Relaxed structures: Fm-3m CoSi2(110) on Fm-3m Cu(110)

4 cells of CoSi2(110) on 9 of Cu(110), with [1-10] along [1-1-4]; the film is strained by +0.9% and +0.9% in the plane and −0.7% along its normal. The learned potential PET-MAD placed the film on the substrate, for up to three pairs of terminations. DFT then relaxed up to 6 Å on each side of the interface, with the rest of the substrate held and the rest of the film rigid, and the same atoms of each slab alone.

The interface (28 Co, 90 Cu and 56 Si atoms), relaxed in r2SCAN+rVV10:
174
Lattice="2.5239 7.1388 0 -10.0957 3.5694 0 0 0 38.4" pbc="T T F"
Cu -3.782 1.783 7.16
Cu -1.258 1.783 7.16
Cu -8.83 5.352 7.16
Cu -6.306 5.352 7.16
Cu -3.782 5.352 7.16
Cu -1.258 5.352 7.16
Cu 1.266 5.352 7.16
Cu -6.306 8.921 7.16
Cu -3.782 8.921 7.16
Cu -10.092 3.568 8.296
Cu -7.568 3.568 8.296
Cu -5.044 3.568 8.296
Cu -2.52 3.568 8.296
Cu 0.004 3.568 8.296
Cu -7.568 7.137 8.296
Cu -5.044 7.137 8.296
Cu -2.52 7.137 8.296
Cu 0.004 7.137 8.296
Cu -3.781 1.785 9.593
Cu -1.257 1.785 9.593
Cu -8.829 5.354 9.593
Cu -6.305 5.354 9.593
Cu -3.781 5.354 9.593
Cu -1.257 5.354 9.593
Cu 1.267 5.354 9.593
Cu -6.305 8.924 9.593
Cu -3.781 8.924 9.593
Cu -10.094 3.569 10.828
Cu -7.57 3.569 10.828
Cu -5.046 3.569 10.828
Cu -2.523 3.569 10.828
Cu 0.001 3.569 10.828
Cu -7.57 7.139 10.828
Cu -5.046 7.139 10.828
Cu -2.523 7.139 10.828
Cu 0.001 7.139 10.828
Cu -3.786 1.785 12.066
Cu -1.262 1.785 12.066
Cu -8.834 5.354 12.066
Cu -6.31 5.354 12.066
Cu -3.786 5.354 12.066
Cu -1.262 5.354 12.066
Cu 1.262 5.354 12.066
Cu -6.31 8.924 12.066
Cu -3.786 8.923 12.066
Cu -7.574 3.569 13.322
Cu -5.054 3.568 13.341
Cu -2.529 3.564 13.317
Cu -0.002 3.571 13.316
Cu -7.572 7.14 13.343
Cu -5.052 7.137 13.324
Cu -2.535 7.146 13.334
Cu -0.004 7.14 13.325
Cu -7.569 10.698 13.337
Cu -3.799 1.776 14.589
Cu -1.261 1.764 14.585
Cu -8.839 5.354 14.572
Cu -6.316 5.352 14.608
Cu -3.792 5.35 14.577
Cu -1.28 5.37 14.576
Cu 1.26 5.357 14.588
Cu -6.315 8.923 14.607
Cu -3.796 8.926 14.601
Cu -2.521 3.542 15.794
Cu -7.584 3.568 15.819
Cu -0.028 3.58 15.789
Cu -5.061 7.143 15.814
Cu -0.011 7.133 15.826
Cu -5.054 3.549 15.871
Cu -10.093 3.57 15.873
Cu -2.551 7.147 15.868
Cu -7.582 7.152 15.876
Cu -1.276 1.743 17.134
Cu -3.795 1.771 17.127
Cu -6.32 5.343 17.129
Cu -3.796 5.298 17.069
Cu -8.86 5.412 17.062
Cu -1.287 5.364 17.094
Cu 1.255 5.358 17.11
Cu -6.344 8.91 17.165
Cu -3.795 8.956 17.152
Cu -2.525 3.551 18.212
Cu 0.024 3.599 18.202
Cu -7.743 3.664 18.221
Cu -4.951 7.077 18.205
Cu -0.052 7.091 18.309
Cu -5.084 3.524 18.421
Cu -2.55 7.099 18.383
Cu -7.538 7.155 18.443
Cu 2.467 7.156 18.423
Co -0.736 5.214 20.034
Si -6.343 9.263 20.043
Co -1.924 1.669 20.054
Si -3.865 8.293 20.138
Si -7.591 5.583 20.236
Si -0.088 2.99 20.34
Co -6.905 3.376 20.312
Si -5.168 4.839 20.338
Si 1.173 6.534 20.263
Co -5.827 7.024 20.323
Si -1.303 7.461 20.298
Si -2.576 3.868 20.39
Si -0.72 1.168 22.026
Si -3.192 2.092 22.046
Si 0.546 4.754 22.019
Si -1.922 5.678 22.039
Co -8.919 6.063 22.047
Co -7.648 9.645 22.004
Si -5.689 2.978 22.141
Si -8.272 3.834 22.075
Co -3.82 4.353 22.101
Si -4.461 6.585 22.097
Si -7.054 7.432 22.134
Co -2.559 7.905 22.057
Co -1.947 1.626 23.898
Si -0.075 2.974 23.929
Co -7.008 3.417 23.939
Si -2.545 3.858 23.95
Si -5.137 4.778 23.94
Co -0.677 5.207 23.895
Si -7.624 5.637 23.918
Si 1.2 6.543 23.917
Co -5.747 6.997 23.942
Si -1.297 7.429 23.938
Si -3.866 8.337 23.931
Si -6.365 9.22 23.911
Si -0.678 1.185 25.784
Si -3.224 2.086 25.784
Si -5.726 2.97 25.784
Si -8.272 3.87 25.784
Co -3.844 4.313 25.784
Si 0.584 4.755 25.784
Si -1.962 5.655 25.784
Co -8.892 6.098 25.784
Si -4.464 6.539 25.784
Si -7.01 7.44 25.784
Co -2.582 7.882 25.784
Co -7.63 9.667 25.784
Co -1.954 1.632 27.649
Si -0.072 2.977 27.622
Co -7.002 3.417 27.649
Si -2.569 3.86 27.624
Si -5.12 4.761 27.622
Co -0.692 5.202 27.649
Si -7.617 5.645 27.624
Si 1.19 6.546 27.622
Co -5.74 6.986 27.649
Si -1.307 7.43 27.624
Si -3.858 8.331 27.622
Si -6.355 9.214 27.624
Si -0.686 1.188 29.502
Si -3.222 2.084 29.499
Si -5.734 2.973 29.502
Si -8.27 3.868 29.499
Co -3.849 4.311 29.496
Si 0.576 4.757 29.502
Si -1.96 5.653 29.499
Co -8.897 6.096 29.496
Si -4.472 6.542 29.502
Si -7.008 7.438 29.499
Co -2.587 7.88 29.496
Co -7.635 9.665 29.496
Co -1.956 1.639 31.319
Si -0.142 3.005 31.259
Co -7.004 3.424 31.319
Si -2.506 3.843 31.258
Si -5.19 4.79 31.259
Co -0.694 5.209 31.319
Si -7.554 5.628 31.258
Si 1.12 6.575 31.259
Co -5.742 6.993 31.319
Si -1.244 7.413 31.258
Si -3.928 8.36 31.259
Si -6.292 9.197 31.258

The strained slab of Fm-3m CoSi2(110) alone (28 Co and 56 Si atoms), relaxed in r2SCAN+rVV10:
84
Lattice="2.5239 7.1388 0 -10.0957 3.5694 0 0 0 25.6" pbc="T T F"
Co -1.898 1.609 7.214
Co -7.073 3.439 7.214
Co -0.636 5.179 7.214
Co -5.811 7.009 7.214
Si 0.008 2.943 7.308
Si -2.455 3.814 7.319
Si -5.254 4.804 7.319
Si -7.717 5.675 7.307
Si 1.27 6.513 7.308
Si -1.193 7.384 7.319
Si -3.992 8.373 7.319
Si -6.455 9.244 7.307
Co -3.854 4.309 8.998
Co -2.592 7.878 8.998
Si -0.692 1.183 9.106
Si -3.216 2.075 9.051
Si -5.754 2.973 9.051
Si -8.279 3.865 9.106
Si 0.571 4.752 9.106
Si -1.954 5.645 9.051
Si -4.492 6.542 9.051
Si -7.017 7.435 9.106
Co -8.902 6.094 9.214
Co -7.64 9.663 9.214
Co -1.997 1.644 10.938
Co -6.973 3.404 10.938
Si -2.604 3.867 10.926
Si -5.104 4.751 10.926
Co -0.735 5.214 10.938
Co -5.711 6.973 10.938
Si -1.342 7.436 10.926
Si -3.842 8.32 10.926
Si -0.151 2.999 10.984
Si -7.557 5.618 10.984
Si 1.111 6.569 10.984
Si -6.295 9.187 10.984
Si -0.688 1.181 12.8
Si -3.234 2.081 12.8
Si -5.736 2.966 12.8
Si -8.282 3.866 12.8
Co -3.854 4.309 12.8
Si 0.574 4.751 12.8
Si -1.972 5.651 12.8
Co -8.901 6.094 12.8
Si -4.474 6.535 12.8
Si -7.02 7.436 12.8
Co -2.592 7.878 12.8
Co -7.639 9.663 12.8
Si -0.082 2.973 14.638
Si -2.579 3.856 14.64
Si -5.13 4.757 14.638
Si -7.627 5.641 14.64
Si 1.18 6.542 14.638
Si -1.317 7.426 14.64
Si -3.868 8.327 14.638
Si -6.365 9.21 14.64
Co -1.964 1.628 14.665
Co -7.012 3.413 14.665
Co -0.702 5.197 14.665
Co -5.75 6.982 14.665
Si -0.696 1.184 16.518
Si -3.232 2.08 16.515
Si -5.744 2.969 16.518
Si -8.279 3.864 16.515
Co -3.858 4.307 16.512
Si 0.566 4.753 16.518
Si -1.97 5.649 16.515
Co -8.906 6.092 16.512
Si -4.482 6.538 16.518
Si -7.017 7.434 16.515
Co -2.596 7.876 16.512
Co -7.644 9.661 16.512
Co -1.966 1.635 18.335
Si -0.152 3.001 18.275
Co -7.014 3.42 18.335
Si -2.515 3.839 18.275
Si -5.2 4.786 18.275
Co -0.704 5.205 18.335
Si -7.563 5.624 18.275
Si 1.11 6.571 18.275
Co -5.752 6.989 18.335
Si -1.253 7.409 18.275
Si -3.938 8.355 18.275
Si -6.301 9.193 18.275
